Relaxed structures: amorphous SiO2/HfO2 with an oxide layer of 75% Ba and 25% Zr

Each slab has the added oxide between SiO2 below and HfO2 above. Learned potentials melted, quenched and relaxed it. DFT then relaxed only its middle, for up to 12 steps.

A slab (Ba6Hf24O106Si24Zr2), relaxed in r2SCAN:
162
Lattice="10.5 0 0 0 10.5 0 0 0 29" pbc="T T F"
O 7.371 4.934 5.033
O 4.651 5.591 5.005
O 2.756 3.813 5.241
O 6.246 7.569 5.219
O 1.428 1.684 5.28
O 9.384 2.866 5.274
O 9.777 0.232 5.544
Si 6.162 5.963 5.522
O 4.251 1.66 5.707
Si 10.389 1.69 5.848
Si 3.29 5.213 5.823
O 2.093 6.323 5.835
O 6.211 10.37 5.845
Si 2.782 2.344 5.929
O 6.855 2.518 5.884
Si 8.045 3.649 5.861
O 8.3 8.687 5.993
O 0.492 8.458 6.183
Si 6.706 8.83 6.165
Si 5.757 1.38 6.32
Si 9.676 9.382 6.428
Si 1.117 7.121 6.874
O 6.214 5.723 7.127
O 8.59 4.231 7.301
O 3.717 4.89 7.353
O 10.267 6.33 7.36
O 10.495 1.789 7.48
O 2.528 2.356 7.547
O 6.161 8.542 7.662
O 5.701 1.542 7.932
O 9.468 9.701 7.999
Si 9.78 4.975 8.126
O 2.06 7.514 8.145
O 0.676 4.146 8.165
Si 5.046 5.304 8.159
Si 1.121 2.605 8.321
O 5.71 4.046 8.981
Si 5.307 8.208 9.028
O 1.404 9.942 9.031
O 4.928 6.593 9.134
O 3.915 9.035 9.062
Si 6.128 2.466 9.206
Si 2.357 8.637 9.278
Si 10.295 9.899 9.347
O 7.703 2.208 9.56
O 9.335 5.337 9.669
O 1.183 2.243 9.858
O 9.75 0.699 10.085
O 10.037 8.609 10.268
O 6.037 8.436 10.45
O 5.465 2.048 10.606
O 3.302 3.382 10.65
Si 8.358 1.203 10.693
O 1.18 4.739 10.774
O 2.023 8.052 10.758
Si 1.74 3.228 11.015
Si 10.229 5.325 11.06
O 7.479 10.415 11.058
Si 0.529 8.182 11.503
Si 4.395 2.72 11.626
Ba 6.674 5.723 11.74
O 10.417 6.708 11.845
Si 6.651 9.235 11.786
O 8.691 1.943 12.071
O 9.409 4.464 12.14
O 3.818 1.451 12.452
O 1.401 2.734 12.463
O 4.881 3.905 12.586
O 7.342 8.099 12.664
O 0.527 9.13 12.739
O 5.516 9.945 12.739
Si 8.867 3.215 13.069
O 7.437 3.767 13.48
Si 4.71 0.645 13.579
Ba 1.283 0.575 13.887
O 5.677 1.712 14.298
O 9.771 2.752 14.311
O 5.939 5.887 14.303
Ba 1.536 4.353 14.436
O 3.663 10.424 14.531
Zr 5.595 3.975 14.617
Ba 4.475 7.984 14.594
O 2.104 6.799 14.664
Ba 8.263 7.043 15.211
Ba 7.867 1.387 15.533
O 3.796 3.937 15.773
O 6.895 3.753 16.123
O 0.077 8.797 16.247
O 7.042 9.018 16.312
O 0.068 5.605 16.382
Hf 1.44 7.252 16.363
O 3.132 8.366 16.722
O 1.532 3.217 17.733
Hf 3.529 3.983 17.747
O 2.237 5.813 17.8
O 1.674 0.365 17.925
O 8.67 0.383 17.877
O 5.209 2.707 17.861
O 8.796 3.034 17.864
O 8.359 5.586 17.92
Zr 10.326 4.37 17.993
O 5.17 5.333 17.962
Hf 10.407 9.689 18.04
Hf 6.874 4.027 18.068
O 5.125 10.344 18.14
Hf 7.08 9.467 18.186
Hf 3.244 9.506 18.308
O 1.261 8.326 18.687
O 8.961 8.433 18.714
O 6.607 7.777 19.166
Hf 5.161 1.475 19.479
Hf 1.627 1.748 19.488
Hf 8.737 1.683 19.534
O 3.396 2.699 19.492
Hf 8.442 6.705 19.513
O 3.651 7.898 19.492
O 6.943 2.675 19.649
Hf 5.122 6.497 19.575
Hf 1.911 6.671 19.568
O 10.436 5.752 19.712
O 10.438 2.865 19.77
O 10.409 0.253 19.943
O 3.343 0.232 20.034
O 6.978 0.186 19.983
O 6.878 5.38 20.043
O 3.426 5.357 20.061
O 1.668 1.362 21.66
O 5.163 1.36 21.654
O 8.672 1.363 21.652
O 1.669 6.61 21.657
O 5.166 6.611 21.657
O 8.669 6.614 21.654
O 5.164 4.09 21.846
O 8.665 4.091 21.847
O 1.669 9.337 21.848
O 8.668 9.343 21.848
O 1.667 4.088 21.85
O 5.165 9.339 21.852
Hf 3.415 5.209 22.141
Hf 6.915 5.208 22.14
Hf 10.416 5.208 22.14
Hf 3.416 10.458 22.146
Hf 6.916 10.457 22.139
Hf 10.42 10.459 22.141
Hf 1.666 2.624 23.242
Hf 5.164 2.623 23.235
Hf 8.666 2.622 23.235
Hf 1.667 7.873 23.24
Hf 5.166 7.872 23.241
Hf 8.668 7.875 23.236
O 3.417 1.335 23.614
O 6.917 1.333 23.605
O 10.417 1.334 23.612
O 3.416 6.583 23.612
O 6.918 6.584 23.608
O 10.417 6.585 23.608
O 3.416 3.776 23.668
O 6.913 3.773 23.661
O 10.414 3.774 23.666
O 3.415 9.025 23.672
O 6.917 9.024 23.665
O 10.417 9.026 23.666

A slab (Ba6Hf24O106Si24Zr2), relaxed in r2SCAN:
162
Lattice="10.5 0 0 0 10.5 0 0 0 30" pbc="T T F"
O 0.847 8.879 5.303
O 0.932 1.259 5.519
O 0.265 6.257 5.63
O 2.784 7.264 5.646
Si 1.23 7.497 6.074
O 1.045 3.868 6.224
Si 0.783 10.255 6.155
O 8.918 4.305 6.293
O 5.348 8.243 6.256
O 4.71 5.647 6.383
Si 10.377 4.962 6.537
Si 4.135 7.156 6.503
Si 1.398 2.364 6.648
O 9.794 10.191 6.751
O 8.168 1.87 6.874
O 2.973 2.084 6.95
O 4.761 0.127 7.04
O 6.418 3.913 7.071
Si 7.937 3.423 7.247
O 2.071 10.156 7.173
Si 5.804 9.42 7.324
O 7.31 9.97 7.256
Si 8.584 0.428 7.498
Si 3.33 0.616 7.579
Si 5.347 4.935 7.699
O 1.03 7.616 7.703
O 0.608 2.029 8.029
O 10.328 5.417 8.1
O 3.703 7.353 8.062
O 4.253 4.157 8.608
O 5.888 6.121 8.721
O 8.192 3.64 8.821
O 5.713 8.797 8.828
Si 0.256 6.779 8.868
O 9.165 0.664 9.02
Si 4.938 7.411 9.118
O 3.46 0.611 9.187
Si 10.466 1.521 9.443
O 9.813 7.857 9.574
O 1.496 6.391 9.893
Si 3.712 3.76 10.09
O 2.31 2.953 10.336
O 0.982 0.748 10.443
Si 4.503 1.065 10.39
O 9.935 2.705 10.426
Si 8.549 3.511 10.384
O 5.848 0.314 10.517
O 4.829 2.676 10.505
O 4.102 7.449 10.527
O 7.674 7.469 10.843
O 8.852 5.022 10.86
Si 2.755 6.516 10.932
O 3.541 5.071 11.03
Si 9.151 8.256 10.983
Si 1.993 1.681 11.355
O 7.502 2.889 11.473
O 3.419 0.872 11.643
O 9.079 9.67 11.608
Si 8.222 6.191 11.731
O 9.596 7.078 12.169
Ba 6.282 9.255 12.218
O 2.106 6.973 12.324
O 1.467 1.985 12.821
O 7.122 5.795 12.758
Si 6.95 2.871 13.007
O 5.534 3.62 13.299
Ba 10.087 0.404 13.603
O 6.765 1.333 13.556
O 5.067 7.395 13.641
Zr 0.711 6.694 13.792
O 8.132 3.509 13.944
Hf 5.58 5.532 14.037
Ba 3.671 1.614 14.308
O 9.569 5.669 14.597
O 7.996 9.807 14.63
O 2.942 9.485 14.74
O 1.887 5.574 14.821
O 0.476 8.344 14.828
Si 6.864 0.374 14.959
O 5.445 10.098 14.974
Si 8.429 4.653 15.082
O 7.094 5.626 15.389
Zr 4.485 8.273 15.358
O 4.369 5.91 15.64
O 7.016 1.291 16.262
Ba 8.589 7.926 16.29
Hf 1.643 9.372 16.251
O 2.417 0.893 16.456
O 8.657 3.851 16.466
O 10.349 10.4 16.534
O 5.644 3.789 16.617
Hf 2.49 5.736 16.687
O 3.006 7.882 16.755
O 5.872 7.72 16.881
O 2.263 3.61 17.082
Hf 5.664 5.7 17.346
O 0.804 6.554 17.311
Hf 7.126 2.87 17.462
Si 2.433 2.046 17.606
O 3.833 1.885 18.404
Ba 10.448 3.995 18.422
O 3.912 5.704 18.351
Hf 10.283 0.221 18.469
O 8.867 1.815 18.482
O 1.253 9.179 18.456
O 1.203 1.695 18.618
O 6.961 4.92 18.645
O 9.181 6.206 18.649
O 9.142 8.982 18.693
Hf 0.233 7.424 19.09
Ba 4.519 8.994 19.212
O 6.434 2.491 19.388
O 1.378 5.998 19.89
O 6.864 7.462 20.036
O 6.881 0.11 20.188
Hf 4.64 2.051 20.159
Hf 8.012 5.787 20.193
Hf 8.101 1.822 20.372
Hf 3.229 5.627 20.356
Hf 8.018 9.032 20.402
O 8.879 3.815 20.639
O 9.47 0.301 20.683
O 4.117 3.863 20.795
O 4.119 7.218 20.827
O 9.447 7.363 20.836
O 4.196 0.343 20.852
O 2.864 2.069 22.462
O 8.111 2.067 22.459
O 2.859 5.56 22.464
O 8.108 5.56 22.466
O 2.862 9.059 22.465
O 8.111 9.057 22.464
O 0.137 2.063 22.659
O 5.388 2.062 22.654
O 0.134 5.562 22.668
O 5.385 5.561 22.661
O 0.136 9.06 22.662
O 5.386 9.06 22.659
Hf 4.274 0.312 22.948
Hf 9.525 0.312 22.946
Hf 4.271 3.811 22.947
Hf 4.271 7.309 22.948
Hf 9.521 3.811 22.951
Hf 9.522 7.311 22.954
Hf 1.609 2.062 24.046
Hf 6.859 2.062 24.043
Hf 6.856 5.56 24.049
Hf 1.607 9.06 24.049
Hf 6.857 9.06 24.047
Hf 1.608 5.56 24.051
O 2.902 0.314 24.418
O 8.15 0.314 24.413
O 2.9 3.811 24.421
O 8.15 3.81 24.423
O 2.899 7.31 24.419
O 8.149 7.311 24.424
O 0.461 0.312 24.472
O 5.711 0.313 24.472
O 0.459 3.81 24.478
O 5.709 3.81 24.472
O 0.459 7.313 24.482
O 5.708 7.312 24.475
